Relaxed surfaces of HgPo (F-43m)

Miller indices refer to the conventional cell with roughly a = 6.7 Å. A slab's termination, or an adsorbate's site, needn't be the most stable one. Unless it was free, the lattice is the bulk crystal's, which may come from another functional.

A (211) slab (22 Hg and 22 Po atoms), relaxed in r2SCAN+rVV10 with the first 12 atoms held:
44
Lattice="4.7544 0 0 0 23.2915 0 0 0 28.0246" pbc="T T F"
Hg 2.377 0 12.64
Po 2.377 8.734 12.64
Hg 2.377 11.646 12.64
Po 2.377 20.38 12.64
Po 0 4.852 14.012
Hg 0 7.764 14.012
Po 0 16.498 14.012
Hg 0 19.41 14.012
Po 2.377 0.97 15.385
Hg 2.377 3.882 15.385
Po 2.377 12.616 15.385
Hg 2.377 15.528 15.385
Po 2.403 0.832 6.868
Po 2.403 12.478 6.868
Po 0.024 8.606 8.204
Po 0.024 20.252 8.204
Hg 0.026 11.491 8.337
Hg 0.026 23.136 8.337
Hg 2.358 3.076 8.395
Hg 2.358 14.722 8.395
Hg 2.405 8.419 9.77
Hg 2.405 20.065 9.77
Po 2.311 5.139 10.183
Po 2.311 16.785 10.183
Po 0.003 0.87 11.153
Po 0.003 12.515 11.153
Hg 4.672 3.753 11.299
Hg 4.672 15.399 11.299
Po 0.147 8.682 16.758
Hg 4.717 11.597 16.776
Po 0.147 20.328 16.758
Hg 4.717 23.242 16.776
Po 1.844 4.949 18.106
Po 1.844 16.595 18.106
Hg 2.622 7.834 18.3
Hg 2.622 19.48 18.3
Hg 3.863 3.202 18.834
Hg 3.863 14.848 18.834
Po 0.797 1.068 19.42
Po 0.797 12.714 19.42
Hg 4.18 10.446 20.37
Hg 4.18 22.092 20.37
Po 1.999 8.822 20.939
Po 1.999 20.468 20.939
